Relaxed point defects in SnSi2O6 (C2/c)

Each is one defect in a periodic cell, named by the atoms that it adds and removes. Nearby atoms may have rearranged, and its site needn't be the most stable one. Unless it was free, the lattice is the bulk crystal's, which may come from another functional.

One O vacancy (O47Si16Sn8, charge +2), loosely relaxed in r2SCAN:
71
Lattice="-9.7028 0 0.0069 -1.7918 8.9196 5.0463 1.7918 8.9196 -5.0463" pbc="T T T"
O -4.555 8.854 -4.824
O -7.092 8.216 -4.353
Si -5.549 8.091 -3.807
Si -1.571 8.178 -3.828
Sn 1.337 9.884 -3.796
O -0.129 11.15 -3.506
O -0.013 8.324 -3.251
O -2.521 8.859 -2.712
O -0.604 4.569 -2.343
O -5.45 8.583 -2.292
O -0.544 13.478 -2.313
O -7.868 9.494 -1.816
O -3.085 13.99 -1.77
O -3.068 5.123 -1.732
O -2.804 11.241 -1.6
O -7.783 6.729 -1.4
Si -7.333 5.224 -1.349
Si -2.446 9.707 -1.345
Sn -4.39 12.373 -1.335
Sn -4.419 3.585 -1.171
Si -1.476 5.253 -1.16
Sn 0.431 8 -1.237
Si -6.297 9.533 -1.24
O -5.814 11.049 -1.181
Si -1.512 14.122 -1.194
O -1.089 6.783 -0.973
O -1.163 15.669 -0.99
O -5.771 5.121 -0.717
O -0.89 9.573 -0.745
O -5.704 13.979 -0.699
O -6.258 2.376 -0.634
Si -7.216 14.609 -0.573
O -8.168 4.252 -0.344
O -3.426 9.092 -0.21
O -8.198 13.401 -0.19
O -1.436 4.437 0.217
O -6.3 8.877 0.23
O -1.438 13.318 0.201
Si -7.455 3.079 0.494
O -3.92 12.678 0.713
O -3.95 3.903 0.778
O -8.805 8.361 0.786
O -3.811 6.719 0.931
O -8.425 1.942 0.992
O -6.911 15.401 0.978
O -3.779 15.565 1.019
O -8.622 11.102 1.096
Si -3.408 8.249 1.162
Si -8.201 12.617 1.226
Si -2.371 3.752 1.345
Sn -5.331 5.549 1.317
Sn -0.468 9.89 1.253
Si -2.356 12.632 1.335
Sn -5.135 14.21 1.311
Si -7.248 8.282 1.395
O -1.944 11.124 1.61
O -6.57 3.809 1.677
O -6.823 6.772 1.717
O -1.837 8.333 1.742
O -6.645 12.755 1.867
O -4.331 8.907 2.32
O -9.121 13.435 2.262
O -7.242 9.227 2.751
O -9.781 9.551 3.297
O -9.582 6.751 3.464
O -4.816 11.188 3.557
Sn -1.462 7.966 3.716
Si -4.321 9.673 3.736
Si -8.263 9.686 3.903
O -2.744 9.572 4.303
O -5.233 8.956 4.858

One O vacancy (O47Si16Sn8, charge +1, atomic moments summing to 0.8 μB), loosely relaxed in r2SCAN:
71
Lattice="-9.7028 0 0.0069 -1.7918 8.9196 5.0463 1.7918 8.9196 -5.0463" pbc="T T T"
O -4.565 8.794 -4.818
O -7.096 8.216 -4.333
Si -1.595 8.224 -3.857
Si -5.563 8.061 -3.786
Sn 1.301 9.872 -3.771
O -0.152 11.154 -3.487
O -0.041 8.324 -3.251
O -2.537 8.875 -2.714
O -0.586 4.589 -2.363
O -5.461 8.586 -2.28
O -0.509 13.492 -2.308
O -7.882 9.482 -1.79
O -3.075 13.982 -1.787
O -3.052 5.13 -1.749
O -2.817 11.242 -1.583
O -7.8 6.723 -1.463
Si -7.305 5.225 -1.346
Si -2.455 9.71 -1.338
Sn -4.401 12.39 -1.346
Sn -4.352 3.432 -1.216
Si -1.477 5.238 -1.167
Sn 0.425 7.98 -1.234
Si -6.308 9.535 -1.221
O -5.807 11.043 -1.157
Si -1.509 14.106 -1.203
O -1.095 6.774 -0.969
O -1.169 15.654 -0.973
O -5.775 5.175 -0.708
O -0.898 9.561 -0.741
O -5.704 13.998 -0.728
Si -7.221 14.596 -0.581
O -6.495 2.303 -0.545
O -8.195 4.3 -0.334
O -3.428 9.088 -0.203
O -8.23 13.404 -0.224
O -1.413 4.438 0.222
O -1.422 13.302 0.192
O -6.308 8.885 0.252
Si -7.544 3.097 0.522
O -3.899 12.701 0.691
O -3.93 3.93 0.804
O -8.801 8.346 0.793
O -3.801 6.717 0.938
O -3.828 15.626 0.941
O -6.939 15.378 0.983
O -8.557 2.043 1.113
O -8.621 11.101 1.075
Si -3.404 8.239 1.168
Si -8.164 12.614 1.199
Si -2.369 3.765 1.346
Sn -5.319 5.522 1.272
Sn -0.46 9.884 1.259
Si -2.349 12.629 1.328
Sn -5.125 14.222 1.305
Si -7.247 8.277 1.424
O -1.936 11.121 1.607
O -6.615 3.82 1.688
O -6.789 6.78 1.741
O -1.835 8.321 1.739
O -6.58 12.773 1.7
O -4.318 8.887 2.339
O -9.066 13.414 2.269
O -7.28 9.232 2.778
O -9.814 9.494 3.288
O -9.576 6.742 3.452
O -4.471 11.271 3.509
Sn -1.461 7.93 3.72
Si -4.235 9.713 3.723
Si -8.318 9.671 3.937
O -2.69 9.517 4.324
O -5.209 9.074 4.861

One Si vacancy (O48Si15Sn8, charge -4), loosely relaxed in r2SCAN:
71
Lattice="-9.7028 0 0.0069 -1.7918 8.9196 5.0463 1.7918 8.9196 -5.0463" pbc="T T T"
O -4.445 8.82 -4.924
O -7.065 7.931 -4.329
O -6.297 10.193 -4.003
Si -1.5 8.226 -3.829
Si -5.547 8.432 -3.742
Sn -8.191 9.94 -3.744
O -0.06 11.145 -3.66
O -4.939 6.858 -3.496
O 0.06 8.374 -3.258
O -2.446 8.987 -2.756
O -7.58 12.836 -2.49
O -0.613 4.351 -2.366
O -0.64 13.372 -2.279
O -5.318 8.895 -2.168
O -2.968 5.093 -1.801
O -7.374 7.015 -1.76
O -7.898 9.572 -1.682
O -3.1 14.07 -1.679
Si -7.437 5.44 -1.353
O -2.917 11.184 -1.364
Si -7.439 13.924 -1.397
Sn -4.354 3.593 -1.253
O -1.18 6.872 -1.262
Sn -9.135 7.824 -1.27
Si -2.446 9.667 -1.29
Sn -4.553 12.402 -1.347
Si -1.232 5.253 -1.187
Si -1.551 14.119 -1.172
O -5.853 2.303 -1.05
Si -6.318 9.615 -1.134
O -1.101 15.641 -1.02
O -5.941 5.065 -0.653
O -0.873 9.529 -0.736
O -5.866 11.083 -0.729
O -5.859 13.96 -0.712
O -8.877 5.45 -0.62
O -3.339 8.856 -0.203
O -8.349 13.61 -0.042
O -1.481 13.302 0.221
O -1.441 4.598 0.26
O -6.294 8.771 0.251
O -3.868 3.854 0.712
O -8.801 8.296 0.744
O -4.02 12.787 0.689
O -3.725 15.627 0.973
O -3.889 6.616 1.064
O -8.692 11.188 1.055
Si -3.364 8.112 1.223
Sn -0.454 9.864 1.238
Si -2.296 3.764 1.324
Sn -5.41 5.325 1.341
Si -2.488 12.561 1.253
Si -8.282 12.725 1.283
Sn -5.329 14.465 1.252
Si -7.255 8.141 1.369
O -2.045 11.031 1.456
O -6.867 6.637 1.634
O -6.48 3.743 1.78
O -1.792 8.24 1.791
O -6.71 12.867 1.844
O -4.25 8.896 2.33
O -9.24 13.355 2.417
O -7.199 9.025 2.704
O -9.678 9.517 3.226
O -9.588 6.561 3.286
O -4.653 11.208 3.493
Si -4.174 9.704 3.732
Sn -10.984 7.848 3.805
Si -8.125 9.716 3.845
O -2.618 9.545 4.29
O -5.116 9.014 4.851

One Si vacancy (O48Si15Sn8, charge -3, atomic moments summing to 0.8 μB), loosely relaxed in r2SCAN:
71
Lattice="-9.7028 0 0.0069 -1.7918 8.9196 5.0463 1.7918 8.9196 -5.0463" pbc="T T T"
O -4.464 8.881 -4.916
O -7.137 7.981 -4.337
O -6.327 10.227 -3.99
Si -1.532 8.193 -3.846
Si -5.583 8.463 -3.766
Sn -8.221 9.887 -3.841
O -5.056 6.866 -3.618
O -0.077 11.096 -3.62
O 0.023 8.373 -3.267
O -2.473 8.893 -2.729
O -7.185 13.097 -2.629
O -0.636 4.362 -2.303
O -0.579 13.306 -2.289
O -5.36 8.868 -2.174
O -3.268 5.156 -1.786
O -7.904 9.632 -1.732
O -3.048 13.995 -1.723
O -7.582 6.932 -1.559
O -2.957 11.158 -1.452
Si -7.371 5.353 -1.368
Si -7.258 14.114 -1.357
Sn -4.388 3.598 -1.33
Sn -9.176 8.07 -1.274
Si -2.508 9.645 -1.306
Sn -4.495 12.446 -1.252
Si -6.322 9.668 -1.164
Si -1.502 14.06 -1.184
O -5.928 2.364 -1.059
O -0.808 6.663 -0.996
O -1.068 15.587 -1.045
Si -0.502 5.083 -0.876
O -5.905 11.157 -0.813
O -5.924 5.051 -0.653
O -0.933 9.536 -0.733
O -5.758 14.083 -0.656
O -8.636 4.829 -0.494
O -3.383 8.853 -0.202
O -8.309 13.523 -0.25
O -6.325 8.856 0.235
O -1.479 13.281 0.235
O -1.388 4.458 0.292
O -3.932 3.815 0.724
O -4.008 12.788 0.733
O -8.816 8.374 0.762
O -8.802 11.221 0.977
O -3.73 15.59 1.001
O -3.885 6.587 1.075
Si -3.397 8.093 1.217
Si -8.283 12.725 1.157
Si -2.378 3.695 1.295
Sn -5.436 5.348 1.328
Sn -0.51 9.884 1.269
Si -2.49 12.587 1.312
Si -7.262 8.212 1.366
Sn -5.372 14.5 1.368
O -2.096 11.035 1.478
O -6.859 6.705 1.625
O -6.741 12.768 1.704
O -1.824 8.245 1.783
O -6.693 3.894 1.897
O -4.305 8.861 2.315
O -9.18 13.5 2.259
O -7.217 9.09 2.708
O -9.719 9.546 3.245
O -9.537 6.671 3.283
O -4.697 11.188 3.498
Si -4.241 9.683 3.705
Sn -11.022 7.873 3.783
Si -8.158 9.762 3.847
O -2.671 9.527 4.244
O -5.155 8.985 4.844

One Sn vacancy (O48Si16Sn7, charge -4), loosely relaxed in r2SCAN:
71
Lattice="-9.7028 0 0.0069 -1.7918 8.9196 5.0463 1.7918 8.9196 -5.0463" pbc="T T T"
O -4.524 8.84 -4.831
O -6.974 8.019 -4.247
Si -1.518 8.18 -3.883
Si -5.492 8.18 -3.679
O -0.504 10.964 -3.549
O -4.945 6.685 -3.373
O -0.037 8.018 -3.316
O -2.487 8.838 -2.731
O -0.561 4.504 -2.325
O -5.416 8.97 -2.268
O -0.57 13.399 -2.341
O -3.017 5.095 -1.78
O -3.052 14.013 -1.772
O -7.949 9.606 -1.614
O -2.905 11.2 -1.54
O -7.713 6.735 -1.446
Sn -9.192 8.066 -1.424
Si -2.441 9.679 -1.359
Si -7.351 14.128 -1.371
Si -7.325 5.213 -1.286
Sn -4.424 12.434 -1.282
Sn -4.379 3.514 -1.234
Si -6.413 9.698 -1.21
Si -1.478 14.131 -1.23
Si -1.452 5.206 -1.146
O -1.09 15.654 -1.069
O -5.9 2.282 -0.98
O -0.952 6.7 -0.926
O -5.899 11.202 -0.913
O -5.752 5.093 -0.743
O -0.906 9.552 -0.743
O -5.787 14.015 -0.737
O -8.233 4.479 -0.175
O -3.364 9.005 -0.202
O -8.242 13.425 -0.192
O -1.496 4.338 0.208
O -6.261 8.899 0.231
O -1.453 13.359 0.195
O -3.99 3.942 0.724
O -8.796 8.315 0.735
O -3.944 12.782 0.728
O -3.857 15.604 0.858
O -8.3 2.044 1.034
O -3.789 6.703 0.967
O -8.66 11.128 1.06
Si -8.164 3.565 1.193
Si -3.353 8.226 1.216
Si -8.214 12.646 1.217
Si -2.432 3.564 1.337
Sn -5.297 5.475 1.266
Si -7.242 8.225 1.316
Sn -10.149 9.82 1.269
Si -2.382 12.644 1.312
Sn -5.298 14.368 1.265
O -1.936 11.126 1.471
O -6.806 6.703 1.566
O -6.605 3.941 1.806
O -1.798 8.314 1.794
O -6.652 12.784 1.802
O -9.099 4.34 2.321
O -4.335 8.9 2.3
O -9.142 13.362 2.334
O -7.232 9.004 2.734
O -9.689 9.553 3.274
O -4.698 11.201 3.444
O -9.642 6.702 3.455
Si -4.182 9.698 3.741
Si -8.155 9.681 3.889
Sn -1.404 8.068 3.952
O -2.645 9.607 4.145
O -5.178 8.969 4.799

One Sn vacancy (O48Si16Sn7, charge -3, atomic moments summing to 0.8 μB), loosely relaxed in r2SCAN:
71
Lattice="-9.7028 0 0.0069 -1.7918 8.9196 5.0463 1.7918 8.9196 -5.0463" pbc="T T T"
O -4.539 8.845 -4.821
O -6.985 8.05 -4.231
Si -1.517 8.155 -3.886
Si -5.495 8.155 -3.676
O -0.226 11.068 -3.573
O -4.952 6.663 -3.374
O -0.026 8.049 -3.332
O -2.473 8.846 -2.742
O -0.558 4.509 -2.336
O -5.415 8.994 -2.291
O -0.571 13.427 -2.329
O -3.022 5.087 -1.78
O -3.065 13.98 -1.786
O -7.944 9.612 -1.614
O -2.903 11.173 -1.561
O -7.683 6.749 -1.456
Sn -9.178 8.072 -1.438
Sn -4.383 3.485 -1.253
Si -7.304 5.226 -1.3
Si -2.452 9.647 -1.345
Sn -4.421 12.405 -1.264
Si -7.352 14.165 -1.326
Si -1.451 5.246 -1.191
Si -6.409 9.679 -1.198
Si -1.499 14.144 -1.216
O -1.12 15.668 -1.06
O -5.903 2.254 -0.957
O -0.965 6.741 -0.98
O -5.912 11.195 -0.927
O -5.738 5.06 -0.729
O -0.909 9.549 -0.747
O -5.782 14.008 -0.736
O -8.233 4.509 -0.187
O -3.374 8.968 -0.199
O -8.246 13.429 -0.18
O -1.455 4.431 0.202
O -6.253 8.868 0.228
O -1.461 13.35 0.19
O -3.953 3.872 0.737
O -8.795 8.297 0.728
O -3.946 12.762 0.732
O -3.85 15.582 0.861
O -3.777 6.66 0.982
O -8.561 2.149 1.054
O -8.661 11.114 1.059
Si -8.22 3.686 1.212
Si -3.352 8.192 1.224
Si -8.216 12.63 1.218
Si -2.372 3.687 1.316
Sn -5.297 5.446 1.266
Si -7.243 8.192 1.308
Sn -10.149 9.807 1.269
Si -2.38 12.628 1.312
Sn -5.298 14.346 1.265
O -1.935 11.113 1.473
O -6.816 6.661 1.552
O -6.64 3.875 1.793
O -1.8 8.298 1.802
O -6.65 12.763 1.798
O -9.139 4.428 2.328
O -4.343 8.868 2.302
O -9.135 13.352 2.34
O -7.222 8.968 2.73
O -9.688 9.549 3.278
O -9.631 6.739 3.507
O -4.685 11.193 3.455
Si -4.188 9.678 3.729
Si -8.145 9.648 3.876
Sn -1.418 8.071 3.968
O -2.653 9.611 4.146
O -5.181 8.995 4.823

One interstitial O atom (O49Si16Sn8, charge -2), loosely relaxed in r2SCAN:
73
Lattice="-9.7028 0 0.0069 -1.7918 8.9196 5.0463 1.7918 8.9196 -5.0463" pbc="T T T"
O -4.639 8.908 -5.035
O -7.057 8.297 -4.331
Si -1.599 8.164 -3.868
Si -5.447 8.271 -3.829
Sn 1.321 9.865 -3.812
O -4.98 6.778 -3.491
O -0.196 11.108 -3.536
O -0.04 8.3 -3.269
O -2.547 8.901 -2.781
O -5.431 9.084 -2.415
O -0.593 4.489 -2.306
O -0.563 13.423 -2.298
O -3.08 5.081 -1.772
O -7.92 9.523 -1.809
O -3.058 14.015 -1.82
O -7.794 6.706 -1.561
O -2.896 11.201 -1.533
Si -2.489 9.661 -1.354
Sn -4.426 3.483 -1.288
Si -7.343 5.185 -1.347
Sn 0.416 7.96 -1.258
Sn -4.414 12.439 -1.262
Si -7.314 14.133 -1.283
Si -1.525 5.197 -1.196
Si -6.357 9.689 -1.238
Si -1.504 14.165 -1.207
O -1.07 15.694 -1.069
O -1.098 6.72 -1.002
O -5.947 11.216 -0.985
O -5.774 5.087 -0.762
O -0.96 9.455 -0.775
O -5.705 14.056 -0.785
O -5.721 2.21 -0.585
O -3.46 8.97 -0.256
O -8.258 4.524 -0.172
O -8.095 13.594 -0.01
O -1.451 4.418 0.217
O -6.311 8.884 0.162
O -9.262 11.566 0.159
O -1.561 13.464 0.231
O -3.935 3.898 0.734
O -8.788 8.372 0.716
O -3.995 12.771 0.738
O -8.665 2.197 0.984
O -3.781 6.672 0.983
O -3.812 15.554 1.023
Si -8.225 3.712 1.221
Sn -5.299 5.433 1.224
Si -3.342 8.202 1.164
Sn -10.044 10.077 1.206
Si -8.287 12.413 1.211
Si -2.396 3.722 1.336
Si -7.234 8.182 1.311
Si -2.428 12.644 1.318
Sn -5.38 14.35 1.258
O -6.847 6.631 1.406
O -2.042 11.109 1.496
O -1.793 8.344 1.712
O -6.659 3.853 1.789
O -6.641 12.776 1.786
O -8.197 10.881 2.107
O -4.291 8.892 2.286
O -9.173 13.266 2.342
O -9.151 4.349 2.387
O -7.162 8.806 2.786
O -9.786 9.559 3.228
O -9.554 6.705 3.411
O -4.662 11.198 3.516
Si -8.139 9.862 3.63
Sn -11.017 7.988 3.711
Si -4.257 9.667 3.699
O -2.703 9.549 4.284
O -5.167 8.932 4.814

One interstitial O atom (O49Si16Sn8, charge -1, atomic moments summing to 0.9 μB), loosely relaxed in r2SCAN:
73
Lattice="-9.7028 0 0.0069 -1.7918 8.9196 5.0463 1.7918 8.9196 -5.0463" pbc="T T T"
O -4.608 8.908 -4.97
O -7.049 8.3 -4.321
Si -1.586 8.183 -3.873
Si -5.455 8.25 -3.789
Sn 1.326 9.88 -3.817
O -4.993 6.75 -3.498
O -0.193 11.113 -3.541
O -0.03 8.317 -3.275
O -2.544 8.878 -2.768
O -5.431 9.069 -2.386
O -0.578 4.513 -2.326
O -0.567 13.427 -2.318
O -3.065 5.101 -1.788
O -7.923 9.536 -1.809
O -3.068 14.002 -1.814
O -7.762 6.742 -1.53
O -2.909 11.19 -1.536
Si -2.503 9.653 -1.352
Sn -4.398 3.512 -1.295
Si -7.338 5.211 -1.35
Sn 0.424 7.973 -1.271
Sn -4.421 12.431 -1.265
Si -7.319 14.135 -1.306
Si -1.508 5.213 -1.205
Si -6.365 9.691 -1.222
Si -1.513 14.145 -1.216
O -1.082 6.733 -1
O -5.958 11.219 -0.974
O -1.096 15.676 -1.044
O -5.77 5.078 -0.767
O -0.963 9.478 -0.763
O -5.725 14.043 -0.78
O -5.77 2.23 -0.712
O -8.258 4.53 -0.193
O -3.459 8.963 -0.242
O -8.162 13.567 -0.075
O -1.455 4.42 0.199
O -6.325 8.885 0.178
O -1.509 13.382 0.196
O -9.077 11.396 0.26
O -3.945 3.88 0.72
O -8.8 8.375 0.726
O -3.983 12.782 0.733
O -8.655 2.198 0.964
O -3.792 6.657 0.99
O -3.779 15.569 0.984
Si -8.226 3.718 1.2
Sn -5.31 5.42 1.23
Si -3.367 8.188 1.172
Sn -10.136 9.973 1.233
Si -8.251 12.509 1.224
Sn -5.341 14.381 1.241
Si -2.397 3.724 1.318
Si -7.243 8.168 1.312
Si -2.422 12.652 1.311
O -6.856 6.622 1.424
O -2.022 11.12 1.512
O -1.812 8.33 1.735
O -6.662 3.846 1.778
O -6.635 12.821 1.774
O -8.221 10.999 2.14
O -4.307 8.887 2.292
O -9.184 13.344 2.301
O -9.153 4.36 2.362
O -7.182 8.824 2.776
O -9.771 9.521 3.235
O -9.552 6.719 3.426
O -4.657 11.21 3.494
Sn -1.342 7.96 3.737
Si -4.26 9.677 3.696
Si -8.155 9.771 3.698
O -2.703 9.542 4.279
O -5.184 8.978 4.822

One interstitial Si atom (O48Si17Sn8, charge +4), loosely relaxed in r2SCAN:
73
Lattice="-9.7028 0 0.0069 -1.7918 8.9196 5.0463 1.7918 8.9196 -5.0463" pbc="T T T"
O -4.494 8.929 -4.818
O -6.989 8.362 -4.221
Si -1.595 8.327 -3.934
Sn 1.345 9.926 -3.79
Si -5.42 8.325 -3.633
O -0.194 11.108 -3.546
O -5.007 6.8 -3.339
O -0.026 8.363 -3.345
O -2.522 8.926 -2.748
O -5.423 9.27 -2.281
O -0.562 13.437 -2.344
O -0.691 4.415 -2.196
O -3.104 5.083 -1.804
O -7.99 9.542 -1.74
O -3.017 13.978 -1.741
O -7.721 6.769 -1.531
Sn 0.414 7.928 -1.38
O -2.971 11.152 -1.379
Si -7.237 14.202 -1.407
Sn -4.463 3.582 -1.322
Si -7.364 5.234 -1.309
Si -2.509 9.623 -1.301
Sn -4.342 12.5 -1.197
Si -1.445 14.151 -1.211
O -5.838 2.233 -1.149
Si -1.57 5.279 -1.114
O -1.157 6.801 -1.051
Si -6.47 9.624 -1.113
O -1.087 15.687 -0.99
O -5.792 5.059 -0.779
O -0.928 9.528 -0.713
O -5.703 14.004 -0.716
O -6.383 11.234 -0.55
O -8.115 13.337 -0.324
O -8.248 4.518 -0.177
O -3.39 8.904 -0.154
O -1.491 4.464 0.245
O -6.288 8.741 0.204
O -1.246 13.324 0.168
Si -7.46 12.089 0.449
O -3.967 3.764 0.671
O -8.772 8.22 0.68
O -4.027 12.683 0.841
O -3.799 15.72 0.819
O -8.943 11.339 0.863
O -8.614 2.189 1.03
O -3.752 6.514 0.97
Si -8.189 3.71 1.201
Si -3.372 8.036 1.199
Si -2.412 3.707 1.325
Sn -5.3 5.338 1.263
Si -7.228 8.036 1.327
Sn -0.45 9.564 1.258
Si -0.448 12.519 1.261
Sn -5.297 14.542 1.264
O -6.848 6.514 1.555
O -1.657 11.339 1.662
O -6.572 12.684 1.683
O -1.828 8.218 1.846
O -6.634 3.766 1.856
Si -3.141 12.088 2.076
O -9.11 4.468 2.28
O -4.313 8.739 2.322
O -9.351 13.325 2.358
O -7.21 8.901 2.682
O -4.22 11.234 3.073
O -9.672 9.528 3.237
O -9.442 6.804 3.575
Si -4.13 9.624 3.638
Si -8.092 9.623 3.827
Sn -11.015 7.93 3.907
O -2.61 9.542 4.265
O -5.176 9.273 4.807

One interstitial Si atom (O48Si17Sn8, charge +3, atomic moments summing to 0.8 μB), loosely relaxed in r2SCAN:
73
Lattice="-9.7028 0 0.0069 -1.7918 8.9196 5.0463 1.7918 8.9196 -5.0463" pbc="T T T"
O -4.481 8.92 -4.82
O -6.968 8.36 -4.234
Si -1.59 8.308 -3.932
Sn -8.339 9.933 -3.787
Si -5.403 8.317 -3.622
O -0.179 11.111 -3.527
O -0.021 8.36 -3.36
O -4.96 6.804 -3.326
O -2.503 8.904 -2.729
O -0.553 13.478 -2.35
O -5.44 9.284 -2.279
O -0.688 4.396 -2.17
O -3.106 5.085 -1.801
O -7.987 9.486 -1.779
O -3.025 13.973 -1.759
O -7.713 6.774 -1.602
O -2.611 11.253 -1.466
Sn 0.421 7.905 -1.39
Si -7.223 14.172 -1.38
Sn -4.496 3.612 -1.315
Si -7.38 5.248 -1.309
Si -2.405 9.683 -1.324
Sn -4.29 12.341 -1.286
Si -1.471 14.148 -1.213
O -5.866 2.259 -1.097
Si -1.575 5.269 -1.107
Si -6.497 9.579 -1.086
O -1.15 6.787 -1.042
O -1.114 15.687 -0.974
O -5.81 5.091 -0.789
O -0.857 9.474 -0.705
O -5.71 14.05 -0.714
O -6.593 11.08 -0.385
O -8.131 13.32 -0.306
O -8.315 4.613 -0.175
O -3.349 9.069 -0.142
O -6.254 8.6 0.162
O -1.255 13.34 0.176
O -1.489 4.461 0.256
Si -7.523 12.067 0.5
O -3.952 3.793 0.666
O -8.747 8.208 0.687
O -3.785 15.706 0.831
O -8.614 2.212 0.945
O -3.794 6.592 0.868
O -9.023 11.352 0.911
O -4.029 12.698 0.876
Si -8.169 3.732 1.163
Si -3.385 8.099 1.154
Sn -5.282 14.496 1.216
Si -2.41 3.711 1.34
Sn -5.305 5.382 1.272
Si -7.214 8.037 1.347
Sn -10.136 9.543 1.281
Si -0.521 12.525 1.294
O -6.585 3.793 1.671
O -6.848 6.532 1.662
O -1.708 11.328 1.677
O -6.629 12.685 1.72
O -1.845 8.222 1.834
Si -3.182 12.089 2.102
O -9.068 4.409 2.314
O -4.319 8.752 2.315
O -9.398 13.307 2.386
O -7.203 8.99 2.65
O -4.227 11.224 3.108
O -9.671 9.513 3.253
O -9.486 6.764 3.535
Si -4.134 9.616 3.647
Si -8.094 9.644 3.838
Sn -11.025 7.9 3.901
O -2.613 9.524 4.268
O -5.183 9.264 4.812

One interstitial Sn atom (O48Si16Sn9, charge +4), loosely relaxed in r2SCAN:
73
Lattice="-9.7028 0 0.0069 -1.7918 8.9196 5.0463 1.7918 8.9196 -5.0463" pbc="T T T"
O -4.541 8.905 -4.922
O -6.998 8.047 -4.298
Si -1.522 8.114 -3.92
Sn -8.35 9.939 -3.801
Si -5.338 8.187 -3.737
O -4.977 6.657 -3.486
O -0.24 11.021 -3.504
O 0.134 8.023 -3.375
O -2.374 8.861 -2.784
O -5.379 9.05 -2.396
O -0.514 4.537 -2.272
O -0.555 13.33 -2.251
O -7.895 9.431 -1.852
O -3.023 5.064 -1.756
O -7.886 6.572 -1.835
O -3.052 14.027 -1.729
O -2.861 11.209 -1.528
Si -2.448 9.669 -1.385
Si -7.278 5.106 -1.26
Si -7.276 14.195 -1.339
Sn -4.32 3.478 -1.238
Sn 0.401 7.993 -1.215
Si -6.33 9.646 -1.226
Sn -4.437 12.363 -1.248
Si -1.51 14.088 -1.233
O -5.936 2.358 -1.096
Si -1.482 5.191 -1.121
O -5.993 11.184 -0.966
O -1.053 6.72 -0.934
O -0.869 9.571 -0.804
O -0.802 15.551 -0.807
O -5.736 5.1 -0.749
O -5.764 13.964 -0.704
O -3.376 8.906 -0.3
O -8.262 4.529 -0.157
O -8.299 13.739 -0.059
O -6.273 8.755 0.111
O -1.444 4.355 0.256
O -1.434 13.577 0.381
O -8.763 8.33 0.723
O -3.932 12.755 0.744
O -3.963 3.834 0.77
O -8.569 11.159 0.823
O -3.713 15.506 0.948
O -8.583 2.162 0.977
O -3.707 6.606 1.106
Si -3.326 8.165 1.125
Sn -10.089 9.954 1.169
Si -8.079 12.614 1.154
Sn -9.897 15.179 1.166
Si -8.208 3.701 1.253
Sn -5.29 5.431 1.283
Si -7.19 8.171 1.311
Sn -5.252 14.339 1.281
Si -2.408 3.652 1.351
Si -2.437 12.628 1.402
O -6.845 6.621 1.502
O -1.907 11.149 1.456
O -1.738 8.337 1.669
O -6.645 3.855 1.813
O -6.587 12.769 1.786
O -9.122 13.39 2.236
O -4.207 8.887 2.274
O -9.171 4.342 2.397
O -7.135 9.03 2.673
O -9.648 9.629 3.175
O -9.448 6.798 3.432
O -4.573 11.198 3.538
Sn -10.923 8.075 3.599
Si -4.189 9.658 3.678
Si -8.083 9.726 3.781
O -2.609 9.479 4.299
O -5.097 8.92 4.793

One interstitial Sn atom (O48Si16Sn9, charge +2), loosely relaxed in r2SCAN:
73
Lattice="-9.7028 0 0.0069 -1.7918 8.9196 5.0463 1.7918 8.9196 -5.0463" pbc="T T T"
O -4.467 8.755 -4.901
O -6.976 8.268 -4.291
Sn -8.287 9.87 -3.755
Si -5.417 8.137 -3.711
Si -1.525 8.221 -3.707
O -5.008 6.612 -3.478
O -0.152 11.044 -3.538
O 0.036 8.28 -3.217
O -2.513 8.871 -2.639
O -0.541 4.549 -2.332
O -5.367 8.998 -2.349
O -0.512 13.384 -2.328
O -7.888 9.512 -1.768
O -3.02 13.96 -1.791
O -3.043 5.03 -1.72
O -7.688 6.73 -1.476
O -2.831 11.199 -1.481
Si -7.302 5.187 -1.331
Si -7.325 14.057 -1.309
Sn -4.381 3.419 -1.249
Si -1.464 5.187 -1.166
Sn -9.244 7.919 -1.232
Si -6.323 9.665 -1.225
Si -2.455 9.668 -1.236
Sn -4.388 12.355 -1.241
Si -1.43 14.045 -1.188
O -1.091 6.729 -0.981
O -5.946 11.2 -0.997
O -1.084 15.595 -0.969
O -5.927 2.241 -0.947
O -5.723 5.025 -0.775
O -0.89 9.515 -0.695
O -5.733 13.984 -0.707
O -8.216 4.504 -0.185
O -8.232 13.355 -0.185
O -3.413 9.013 -0.107
O -1.4 4.36 0.211
O -6.27 8.877 0.183
O -1.426 13.239 0.199
O -3.911 3.779 0.739
O -8.817 8.276 0.749
O -3.938 12.79 0.75
O -8.546 2.151 0.999
O -3.773 6.619 1.007
O -3.827 15.623 1.038
O -8.616 11.043 1.073
Si -8.175 3.69 1.201
Sn -5.245 5.333 1.174
Si -3.356 8.14 1.246
Si -7.257 8.201 1.237
Si -8.211 12.578 1.226
Si -2.339 3.658 1.322
Sn -0.484 9.874 1.291
Si -2.378 12.614 1.352
Sn -5.312 14.267 1.376
O -6.74 6.683 1.523
O -2.014 11.079 1.596
O -6.614 3.857 1.803
O -1.801 8.272 1.826
O -6.639 12.699 1.81
O -9.115 4.358 2.336
O -9.146 13.315 2.318
O -4.307 8.749 2.449
O -7.231 8.966 2.695
O -9.724 9.501 3.287
O -9.489 6.682 3.546
O -4.616 11.175 3.494
Sn -6.121 7.103 3.801
Sn -11.033 7.885 3.818
Si -4.159 9.687 3.776
Si -8.188 9.668 3.851
O -2.627 9.504 4.34
O -5.127 9.009 4.939
